Relaxed structures from a DFT study of SiBr adsorbed on Mo(110) precovered with 14.3 Si per nm²

They can include metastable forms and reference structures, such as a clean host or a free molecule. Learned potentials proposed many of the starting structures, and made any amorphous part.

A slab (BrMo64Si17), relaxed in rev-vdW-DF2 with the first 32 atoms held:
82
Lattice="10.9074 0 0 -3.6358 10.2836 0 0 0 25" pbc="T T F"
Mo 0 0 6
Mo 2.727 0 6
Mo 5.454 0 6
Mo 8.181 0 6
Mo -0.909 2.571 6
Mo 1.818 2.571 6
Mo 4.545 2.571 6
Mo 7.272 2.571 6
Mo -1.818 5.142 6
Mo 0.909 5.142 6
Mo 3.636 5.142 6
Mo 6.363 5.142 6
Mo -2.727 7.713 6
Mo 0 7.713 6
Mo 2.727 7.713 6
Mo 5.454 7.713 6
Mo 0.909 1.285 8.226
Mo 3.636 1.285 8.226
Mo 6.363 1.285 8.226
Mo 9.089 1.285 8.226
Mo 0 3.856 8.226
Mo 2.727 3.856 8.226
Mo 5.454 3.856 8.226
Mo 8.181 3.856 8.226
Mo -0.909 6.427 8.226
Mo 1.818 6.427 8.226
Mo 4.545 6.427 8.226
Mo 7.272 6.427 8.226
Mo -1.818 8.998 8.226
Mo 0.909 8.998 8.226
Mo 3.636 8.998 8.226
Mo 6.363 8.998 8.226
Mo -0.006 0.028 10.44
Mo -1.802 5.143 10.436
Mo 3.64 5.145 10.435
Mo 6.356 5.136 10.422
Mo -2.721 7.697 10.433
Mo 0.006 7.694 10.439
Mo 2.733 7.724 10.432
Mo 5.452 7.717 10.415
Mo 2.732 0.014 10.474
Mo 5.449 0.005 10.477
Mo 8.17 0.012 10.475
Mo 1.808 2.565 10.478
Mo 4.536 2.568 10.493
Mo 7.267 2.557 10.452
Mo 9.995 2.564 10.475
Mo 0.911 5.136 10.451
Mo 2.708 3.892 12.65
Mo 8.143 3.868 12.588
Mo 1.834 6.444 12.627
Mo 7.289 6.435 12.617
Mo 0.901 8.947 12.644
Mo -1.798 8.987 12.588
Mo 6.389 9.004 12.568
Mo 0.926 1.284 12.723
Mo 6.337 1.271 12.697
Mo -0.038 3.854 12.703
Mo 5.446 3.885 12.679
Mo -0.943 6.418 12.742
Mo 4.611 6.452 12.662
Mo 3.645 8.971 12.686
Mo 3.639 1.29 12.812
Mo 9.099 1.277 12.795
Si 7.492 2.623 14.732
Si 3.88 4.993 14.668
Si 1.111 5.156 14.723
Si 6.238 7.565 14.684
Si 1.646 10.267 14.709
Si 1.976 2.718 14.771
Si 9.351 4.344 14.825
Si -1.715 10.264 14.829
Si 7.754 0.124 14.856
Si -0.366 2.259 14.937
Si 5.094 2.807 14.903
Si 1.488 7.743 14.915
Si -0.84 8.032 14.856
Si 6.696 10.134 14.865
Si 8.375 6.455 15.032
Si 3.902 7.461 14.98
Si 3.603 1.276 15.96
Br 3.603 1.229 18.212

A slab (BrMo64Si17), relaxed in rev-vdW-DF2 with the first 32 atoms held:
82
Lattice="10.9074 0 0 -3.6358 10.2836 0 0 0 25" pbc="T T F"
Mo 0 0 6
Mo 2.727 0 6
Mo 5.454 0 6
Mo 8.181 0 6
Mo -0.909 2.571 6
Mo 1.818 2.571 6
Mo 4.545 2.571 6
Mo 7.272 2.571 6
Mo -1.818 5.142 6
Mo 0.909 5.142 6
Mo 3.636 5.142 6
Mo 6.363 5.142 6
Mo -2.727 7.713 6
Mo 0 7.713 6
Mo 2.727 7.713 6
Mo 5.454 7.713 6
Mo 0.909 1.285 8.226
Mo 3.636 1.285 8.226
Mo 6.363 1.285 8.226
Mo 9.089 1.285 8.226
Mo 0 3.856 8.226
Mo 2.727 3.856 8.226
Mo 5.454 3.856 8.226
Mo 8.181 3.856 8.226
Mo -0.909 6.427 8.226
Mo 1.818 6.427 8.226
Mo 4.545 6.427 8.226
Mo 7.272 6.427 8.226
Mo -1.818 8.998 8.226
Mo 0.909 8.998 8.226
Mo 3.636 8.998 8.226
Mo 6.363 8.998 8.226
Mo -0.002 0.006 10.438
Mo 8.164 0.01 10.439
Mo 0.923 5.124 10.434
Mo 3.669 5.122 10.45
Mo -2.717 7.721 10.441
Mo 0.003 7.722 10.446
Mo 2.734 7.713 10.419
Mo 5.461 7.699 10.421
Mo 1.81 10.281 10.434
Mo 1.808 2.572 10.457
Mo 4.533 2.559 10.473
Mo 7.268 2.591 10.47
Mo 9.981 2.581 10.478
Mo 6.381 5.127 10.472
Mo -1.807 5.154 10.473
Mo -0.92 10.278 10.467
Mo 6.368 1.244 12.633
Mo -0.877 6.435 12.619
Mo 1.854 6.398 12.587
Mo 4.572 6.456 12.65
Mo 6.327 9.019 12.553
Mo 0.874 1.274 12.652
Mo 3.638 1.288 12.685
Mo 9.052 1.267 12.718
Mo 2.715 3.835 12.679
Mo 5.437 3.834 12.741
Mo 0.015 3.85 12.722
Mo 8.229 3.873 12.743
Mo 7.291 6.482 12.687
Mo 3.606 8.944 12.666
Mo 0.9 8.981 12.675
Mo -1.789 8.996 12.758
Si 6.598 5.017 14.589
Si 10.315 0.071 14.74
Si 7.313 2.471 14.716
Si 3.7 5.207 14.7
Si 7.625 0.043 14.834
Si 5.109 0.414 14.763
Si 1.601 2.772 14.798
Si 4.15 2.77 14.835
Si -1.332 5.044 14.819
Si 1.131 5.214 14.794
Si 1.706 7.639 14.816
Si 6.553 7.846 14.823
Si 1.763 0.408 14.916
Si 9.83 2.615 14.869
Si -2.02 7.338 14.859
Si 4.111 7.703 14.966
Si -0.27 8.956 15.111
Br 6.509 5.133 16.867

A slab (BrMo64Si17), relaxed in rev-vdW-DF2 with the first 32 atoms held:
82
Lattice="10.9074 0 0 -3.6358 10.2836 0 0 0 25" pbc="T T F"
Mo 0 0 6
Mo 2.727 0 6
Mo 5.454 0 6
Mo 8.181 0 6
Mo -0.909 2.571 6
Mo 1.818 2.571 6
Mo 4.545 2.571 6
Mo 7.272 2.571 6
Mo -1.818 5.142 6
Mo 0.909 5.142 6
Mo 3.636 5.142 6
Mo 6.363 5.142 6
Mo -2.727 7.713 6
Mo 0 7.713 6
Mo 2.727 7.713 6
Mo 5.454 7.713 6
Mo 0.909 1.285 8.226
Mo 3.636 1.285 8.226
Mo 6.363 1.285 8.226
Mo 9.089 1.285 8.226
Mo 0 3.856 8.226
Mo 2.727 3.856 8.226
Mo 5.454 3.856 8.226
Mo 8.181 3.856 8.226
Mo -0.909 6.427 8.226
Mo 1.818 6.427 8.226
Mo 4.545 6.427 8.226
Mo 7.272 6.427 8.226
Mo -1.818 8.998 8.226
Mo 0.909 8.998 8.226
Mo 3.636 8.998 8.226
Mo 6.363 8.998 8.226
Mo -0.005 0.02 10.447
Mo 7.268 2.568 10.444
Mo -1.797 5.147 10.434
Mo 3.646 5.146 10.448
Mo 6.357 5.132 10.425
Mo 2.722 7.723 10.435
Mo 5.446 7.715 10.408
Mo 8.177 7.698 10.441
Mo 2.731 0.001 10.479
Mo 5.433 0.006 10.465
Mo 8.175 0.013 10.452
Mo 1.821 2.564 10.472
Mo 4.537 2.575 10.5
Mo 9.991 2.568 10.469
Mo 0.916 5.133 10.453
Mo -0.002 7.698 10.45
Mo 6.375 1.269 12.63
Mo 8.15 3.887 12.578
Mo 1.835 6.439 12.646
Mo 7.289 6.433 12.615
Mo 4.614 6.471 12.641
Mo -1.832 8.996 12.647
Mo 6.345 8.997 12.576
Mo 0.905 1.275 12.662
Mo -0.03 3.829 12.711
Mo 2.702 3.873 12.672
Mo 5.457 3.853 12.736
Mo -0.926 6.417 12.724
Mo 0.889 8.948 12.663
Mo 3.617 8.991 12.656
Mo 3.633 1.282 12.834
Mo 9.101 1.29 12.786
Si 3.823 5.171 14.571
Si 7.48 2.653 14.682
Si 0.999 5.209 14.724
Si 6.381 7.616 14.742
Si 7.131 10.071 14.726
Si 1.752 10.262 14.72
Si 7.885 0.102 14.809
Si 5.111 2.384 14.828
Si 1.924 2.6 14.755
Si 9.357 4.321 14.839
Si 2.317 0.092 14.86
Si 4.016 7.692 14.934
Si 1.568 7.755 14.943
Si -0.751 8.058 14.89
Si -0.396 2.177 14.957
Si 8.467 6.481 15.011
Si 3.531 3.536 16.216
Br 3.574 3.766 18.442

A slab (BrMo64Si17), relaxed in rev-vdW-DF2 with the first 32 atoms held:
82
Lattice="10.9074 0 0 -3.6358 10.2836 0 0 0 25" pbc="T T F"
Mo 0 0 6
Mo 2.727 0 6
Mo 5.454 0 6
Mo 8.181 0 6
Mo -0.909 2.571 6
Mo 1.818 2.571 6
Mo 4.545 2.571 6
Mo 7.272 2.571 6
Mo -1.818 5.142 6
Mo 0.909 5.142 6
Mo 3.636 5.142 6
Mo 6.363 5.142 6
Mo -2.727 7.713 6
Mo 0 7.713 6
Mo 2.727 7.713 6
Mo 5.454 7.713 6
Mo 0.909 1.285 8.226
Mo 3.636 1.285 8.226
Mo 6.363 1.285 8.226
Mo 9.089 1.285 8.226
Mo 0 3.856 8.226
Mo 2.727 3.856 8.226
Mo 5.454 3.856 8.226
Mo 8.181 3.856 8.226
Mo -0.909 6.427 8.226
Mo 1.818 6.427 8.226
Mo 4.545 6.427 8.226
Mo 7.272 6.427 8.226
Mo -1.818 8.998 8.226
Mo 0.909 8.998 8.226
Mo 3.636 8.998 8.226
Mo 6.363 8.998 8.226
Mo -0.006 0.02 10.44
Mo 8.167 0.007 10.447
Mo 7.268 2.568 10.449
Mo -1.793 5.142 10.447
Mo 3.646 5.136 10.447
Mo 6.354 5.134 10.428
Mo 2.731 7.716 10.432
Mo 5.448 7.709 10.41
Mo 8.184 7.7 10.442
Mo 2.72 0.005 10.472
Mo 5.436 0.007 10.461
Mo -0.902 2.57 10.461
Mo 1.828 2.561 10.477
Mo 4.546 2.569 10.489
Mo 0.912 5.135 10.458
Mo -0.001 7.701 10.457
Mo 8.157 3.869 12.586
Mo 1.845 6.422 12.632
Mo 7.302 6.431 12.6
Mo -1.816 9 12.648
Mo 0.903 8.957 12.635
Mo 6.367 8.998 12.578
Mo 0.901 1.275 12.715
Mo 6.373 1.264 12.673
Mo 9.108 1.288 12.729
Mo -0.001 3.834 12.708
Mo 2.705 3.881 12.672
Mo 5.408 3.901 12.729
Mo 4.609 6.494 12.689
Mo 3.627 8.968 12.652
Mo 3.624 1.316 12.788
Mo -0.926 6.414 12.751
Si 7.017 2.967 14.577
Si 8.037 0.034 14.673
Si 5.05 0.169 14.662
Si 3.694 5.243 14.693
Si 6.336 7.52 14.696
Si 7.211 10.007 14.742
Si -1.531 4.336 14.809
Si 1.135 5.127 14.767
Si 2.396 0.145 14.888
Si -0.56 2.105 14.9
Si 1.832 2.648 14.85
Si 4.359 2.885 14.857
Si 1.557 7.772 14.869
Si -0.763 8.08 14.905
Si 8.473 6.492 15.021
Si 4.001 7.743 15.007
Si 6.571 1.239 16.084
Br 6.548 1.261 18.325
